Relaxed structures: amorphous Co65P19Ta16

A learned potential made each cell by melting and quenching, and DFT then relaxed it at 0 K.

A cell of the glass, with its volume free (Co65P19Ta16), relaxed in r2SCAN:
100
Lattice="10.5607 0 0 0 10.5607 0 0 0 10.5607" pbc="T T T"
Co 5.32 0.716 0.049
Co 2.919 0.274 0.064
Co 5.888 3.284 0.11
Co 3.655 4.371 0.057
Co 5.918 7.615 0.252
Co 9.959 6.191 0.434
Ta 8.335 4.026 0.63
Ta 2.132 8.482 0.724
Co 10.02 2.244 1.037
Ta 9.877 8.635 1.023
Ta 7.211 9.613 0.996
Co 1.948 2.509 1.08
P 5.64 5.402 1.089
Co 0.746 0.243 1.205
Co 3.792 6.582 1.406
Co 4.232 2.268 1.468
P 2.174 4.922 1.485
Co 4.422 9.113 1.494
Co 7.638 6.434 1.594
Co 6.921 1.873 1.826
Co 10.529 4.398 2.142
Co 1.173 6.705 2.112
P 5.324 0.295 2.252
Co 9.216 0.334 2.363
Ta 2.701 0.255 2.696
Co 6.565 4.103 2.673
Co 4.189 4.451 2.722
Ta 5.79 7.573 3.042
Co 8.17 8.559 3.039
P 8.576 5 3.096
Co 9.718 6.83 3.065
Co 0.688 9.057 3.073
Co 0.709 2.144 3.155
Co 3.034 7.954 3.242
Co 8.73 2.638 3.312
P 2.895 2.716 3.439
Co 7.095 0.189 3.589
Co 4.985 1.874 3.664
Co 1.807 4.591 3.671
P 3.549 6.058 4.193
Co 4.572 9.757 4.209
P 6.781 2.447 4.542
Co 5.634 5.505 4.581
P 2.207 9.258 4.709
Co 10.167 4.867 4.805
Ta 9.468 9.721 4.776
P 10.039 1.812 4.938
Co 7.663 4.335 4.95
Co 8.073 6.827 4.88
Co 3.259 1.37 5.13
Ta 0.591 7.176 5.089
Co 1.114 0.428 5.153
Co 6.932 9.064 5.243
Co 8.131 1.091 5.647
Co 1.235 2.989 5.644
Ta 4.297 3.596 5.759
Co 2.22 5.293 5.792
P 5.889 7.262 5.759
Co 3.067 7.685 5.904
Ta 5.539 0.556 6.204
Co 3.236 10.033 6.452
Co 6.501 2.836 6.68
P 9.213 6.088 6.736
Co 9.229 8.272 6.718
Ta 9.075 3.36 6.778
Co 4.341 5.933 6.808
Co 1.055 9.009 6.919
P 7.792 9.832 7.096
Ta 6.766 5.306 7.161
Co 2.765 1.939 7.345
Co 0.461 5.073 7.269
Co 5.042 8.475 7.31
Ta 10.263 0.583 7.377
P 2.158 6.559 7.662
P 0.889 3.018 7.865
Co 7.792 1.195 8.015
Co 2.726 4.436 8.183
Co 7.347 7.57 8.232
P 2.146 0.015 8.268
Co 4.308 0.146 8.447
Co 4.987 3.928 8.375
P 5.712 1.815 8.64
Co 2.794 8.449 8.637
Co 7.374 3.421 8.839
Co 8.991 5.151 8.81
Ta 10.545 7.381 8.767
Co 6.459 9.75 8.953
Co 8.805 9.435 9.111
Co 9.54 2.602 9.15
Ta 4.435 6.398 9.195
Co 1.195 1.584 9.511
Co 0.693 9.653 9.502
Co 3.554 2.311 9.625
Co 6.801 5.588 9.799
P 4.55 9.014 9.871
P 9.759 0.551 10.131
Ta 0.654 4.239 10.07
Co 2.066 6.3 10.055
P 8.167 7.346 10.207
Co 7.731 1.36 10.308

A cell of the glass, with its volume free (Co65P19Ta16), relaxed in r2SCAN:
100
Lattice="10.5728 0 0 0 10.5728 0 0 0 10.5728" pbc="T T T"
Ta 3.193 4.43 0.011
Co 9.811 5.778 0.038
Co 7.275 5.806 0.076
P 5.659 10.315 0.107
Co 6.847 1.668 0.306
Co 8.41 8.003 0.379
Ta 4.029 1.733 0.525
Co 6.083 8.194 0.543
Co 4.82 6.18 0.671
P 0.756 4.321 0.756
Co 5.658 3.815 1.006
P 8.97 1.26 1.117
Co 1.786 8.63 1.122
Co 3.828 9.823 1.43
Co 9.714 9.764 1.362
Ta 1.282 0.56 1.526
Co 8.136 3.948 1.521
Co 10.398 7.493 1.743
Co 7.439 10.137 1.673
P 8.464 6.238 1.812
Co 10.387 2.721 1.927
Co 2.318 3.146 2.144
Co 3.878 7.535 2.323
Ta 1.785 6.001 2.424
Co 5.527 0.657 2.493
Co 4.054 5.01 2.522
Co 10.087 5.095 2.54
Co 6.296 6.485 2.505
P 3.324 1.036 2.849
Co 5.795 8.883 2.866
Co 8.099 8.01 3.012
Ta 7.361 2.078 3.075
P 6.215 4.377 3.059
Co 4.624 2.822 3.222
Co 9.699 0.771 3.363
P 9.783 9.171 3.431
Ta 1.864 8.905 3.487
P 0.819 2.588 3.917
Co 9.293 3.294 3.922
Co 10.476 7.14 4.152
Co 4.168 10.143 4.215
Ta 8.201 5.577 4.32
Co 2.782 4.34 4.51
P 4.278 8.005 4.493
Ta 7.416 10.106 4.475
Co 1.886 0.754 4.569
Co 4.971 5.759 4.566
Co 2.495 6.756 4.71
Co 0.485 4.811 4.803
Co 6.411 7.677 4.845
Co 5.643 1.275 5.044
P 3.566 2.235 5.003
Co 6.463 3.623 5.114
Co 0.132 9.669 5.266
Co 8.627 8.06 5.557
Ta 9.841 1.457 5.786
Co 2.714 9.06 5.899
P 0.936 7.716 6.078
Co 1.762 2.738 6.211
P 7.328 1.84 6.306
Co 8.702 3.708 6.258
Co 5.329 9.562 6.258
Co 9.722 6.137 6.403
Co 3.558 0.678 6.527
P 5.155 4.792 6.533
Co 7.11 5.913 6.635
Co 1.718 5.757 6.83
Co 4.585 2.703 6.892
Ta 4.283 7.123 6.888
P 0.192 4.16 6.975
P 6.899 8.116 6.994
Co 7.701 10.271 7.052
Co 9.97 8.658 7.407
Ta 1.336 0.146 7.486
Co 6.694 3.581 7.62
Co 3.389 4.381 7.862
P 3.721 9.531 7.936
Co 0.04 2.306 8.137
Co 1.904 8.158 8.129
P 9.506 0.075 8.152
Ta 5.676 0.899 8.297
Ta 8.709 4.871 8.499
Co 0.024 6.657 8.533
Co 8.179 1.825 8.556
Co 2.789 2.157 8.554
Co 8.094 7.354 8.73
Co 5.764 8.907 8.69
P 2.746 6.185 8.758
Ta 5.602 5.808 8.94
Co 0.929 4.467 9.065
Co 4.98 3.147 9.286
Co 7.933 10.06 9.782
Co 2.316 10.408 9.841
P 7.075 3.618 9.881
Ta 0.065 8.794 9.869
Co 10.301 0.748 10.044
Ta 3.716 8.108 10.112
Co 9.505 3.144 10.254
Co 1.421 2.352 10.374
Co 1.527 6.615 10.473

A cell of the glass, with its volume free (Co65P19Ta16), relaxed in r2SCAN:
100
Lattice="10.5891 0 0 0 10.5891 0 0 0 10.5891" pbc="T T T"
Co 7.395 5.332 0.163
Ta 4.444 2.025 0.279
Co 1.249 7.034 0.266
Ta 7.512 2.629 0.366
Co 6.07 0.247 0.592
Co 7.947 8.366 0.82
Co 1.308 9.524 0.784
Co 3.546 6.518 0.893
Co 5.42 4.467 1.069
P 9.778 10.041 1.066
Co 3.756 10.219 1.183
P 10.356 5.625 1.289
Co 9.582 1.637 1.448
Co 6.062 6.791 1.487
Ta 1.582 1.328 1.731
Co 0.49 3.667 1.818
Co 10.21 7.943 1.809
Ta 2.992 4.027 1.912
Co 8.476 6.37 1.942
P 6.136 9.044 1.901
Co 7.824 10.529 2.136
P 1.928 8.084 2.229
Co 6.013 2.137 2.318
Co 4.09 8.209 2.345
Co 8.114 3.934 2.376
Co 1.607 5.969 2.589
Co 3.699 1.567 2.78
P 6.095 4.012 3.333
Co 4.623 5.769 3.251
Co 5.266 10.544 3.318
Co 2.439 9.95 3.418
Co 8.189 1.697 3.472
P 10.15 2.563 3.532
Ta 10.294 10.403 3.507
Co 8.583 8.373 3.618
Ta 10.135 5.274 3.849
Co 5.98 8.075 3.823
Co 1.772 2.663 3.91
Ta 7.317 6.071 4.031
Co 0.597 7.944 4.072
Co 4.129 3.353 4.175
Co 3.064 7.55 4.379
Co 7.235 10.229 4.573
Co 6.224 2.058 4.823
Ta 2.464 5.133 4.785
Co 8.169 3.644 4.894
Ta 3.568 0.995 5.263
P 4.976 6.75 5.315
P 9.382 7.148 5.368
Co 4.656 9.213 5.37
Co 0.92 1.094 5.547
Co 0.191 3.562 5.499
Co 5.815 4.611 5.493
Co 9.808 9.365 5.813
Ta 8.784 1.244 5.855
Ta 1.831 9.284 5.859
Co 0.953 6.927 6.226
Ta 7.2 8.273 6.194
Co 2.529 3.023 6.309
P 4.823 2.883 6.407
Co 8.186 5.536 6.411
Ta 6.066 0.489 6.86
P 9.085 3.557 6.927
Co 3.488 7.14 6.968
Co 6.947 2.993 7.159
P 1.916 5.006 7.181
Co 6.01 6.284 7.199
P 3.811 9.886 7.241
P 10.484 0.354 7.479
Co 4.099 4.728 7.457
Co 9.296 7.485 7.6
Co 10.404 5.242 7.711
Co 2.141 0.526 7.898
Ta 0.675 2.755 7.934
Co 8.508 9.784 7.928
Co 5.314 8.533 7.976
Co 0.626 9.023 8.017
Co 3.944 2.307 8.331
Co 8.837 1.681 8.395
P 7.64 5.787 8.55
P 0.655 7.004 8.745
Co 6.412 1.51 9.118
Co 8.727 4.019 9.086
Co 2.564 5.909 9.083
Co 4.405 0 9.215
Co 5.958 3.878 9.163
Co 7.399 7.838 9.181
P 6.591 9.899 9.18
Ta 2.818 8.501 9.366
Ta 5.067 6.337 9.46
Co 0.24 0.675 9.786
P 3.655 4.169 9.843
Co 9.926 8.696 9.908
Co 0.596 4.723 10.043
Co 9.38 6.404 9.988
P 2.454 0.48 10.115
Co 8.351 0.189 10.205
Co 1.927 2.722 10.204
P 10.162 2.761 10.321
Co 5.213 8.574 10.524

A cell of the glass, with its volume free (Co65P19Ta16), relaxed in r2SCAN:
100
Lattice="10.5656 0 0 0 10.5656 0 0 0 10.5656" pbc="T T T"
P 2.434 2.874 0.091
Co 0.289 2.272 0.153
Co 4.561 7.671 0.536
Co 9.089 8.285 0.586
P 4.67 5.404 0.762
Co 8.808 5.74 0.836
Co 2.674 0.721 0.931
Co 6.61 6.651 0.912
Co 0.915 9.285 1.196
P 6.776 2.321 1.31
Co 2.535 4.71 1.28
P 10.52 0.735 1.636
Co 0.293 4.681 1.573
P 6.066 8.992 1.612
Co 2.41 7.048 1.672
Co 5.238 0.634 1.869
Ta 4.308 2.983 1.854
Ta 9.064 3.051 2.045
Ta 7.958 0.068 2.073
Co 10.473 7.024 2.147
Co 1.46 2.511 2.296
Ta 3.511 9.354 2.321
Ta 6.698 4.721 2.496
Ta 7.99 7.594 2.846
Co 9.949 9.217 2.857
Co 4.157 5.379 3.019
Co 5.444 7.474 3.13
Co 1.488 0.134 3.158
Co 9.052 5.329 3.378
Co 6.553 2.021 3.516
Co 1.427 8.248 3.504
Co 9.709 1.177 3.67
Ta 1.482 5.684 3.748
Co 2.77 3.542 3.956
Ta 3.827 1.189 4.126
Co 0.142 3.578 4.055
P 3.468 7.283 4.06
Ta 5.931 9.848 4.159
P 5.138 3.542 4.414
P 1.336 1.818 4.578
Co 8.459 9.6 4.578
Co 6.224 5.599 4.689
Co 9.897 7.451 4.662
Co 3.018 9.41 4.822
Ta 8.162 3.522 4.992
P 7.915 1.01 5.093
Co 7.108 7.688 5.165
Ta 0.379 9.86 5.309
P 10.115 5.307 5.353
Co 3.803 5.324 5.453
Co 2.015 7.328 5.842
Co 4.849 7.736 5.81
Co 10.185 2.017 5.916
Co 5.928 1.523 5.982
Co 3.825 2.949 6.165
Co 8.13 5.819 6.224
P 8.826 8.402 6.444
Co 4.367 10.268 6.448
Co 2.074 1.082 6.535
Co 6.101 3.947 6.547
Ta 1.643 3.95 6.502
Co 6.701 9.631 6.583
Co 8.954 0.036 6.832
Co 10.46 6.934 6.936
P 2.33 9.397 6.904
P 5.569 5.971 7.054
Co 8.092 2.333 7.247
Co 9.805 4.218 7.234
Co 3.395 6.218 7.543
P 4.296 1.54 7.692
Co 6.957 7.529 7.681
Co 0.511 10.104 7.972
P 1.34 5.917 8.224
Ta 10.452 1.894 8.29
Co 1.829 7.984 8.402
Ta 4.504 8.312 8.372
Co 2.447 2.401 8.508
Ta 7.496 4.565 8.52
Co 5.673 10.563 8.477
Co 6.226 2.328 8.579
Ta 4.329 4.1 8.608
Co 8.95 8.75 8.614
P 7.995 0.488 8.694
Co 3.016 10.506 8.761
Co 9.619 5.934 8.938
Co 5.583 6.213 9.321
Co 1.096 4.252 9.452
P 7.85 6.993 9.673
P 0.261 8.872 9.717
Co 3.055 6.199 9.912
Co 8.279 2.416 9.98
Co 6.662 8.803 9.956
Co 4.407 1.778 10.086
P 9.637 4.072 10.193
Co 9.508 0.087 10.302
Co 2.621 8.723 10.408
Co 6.743 0.604 10.474
Co 6.116 3.93 10.536
Co 0.758 6.792 10.528
Co 4.591 9.977 10.516
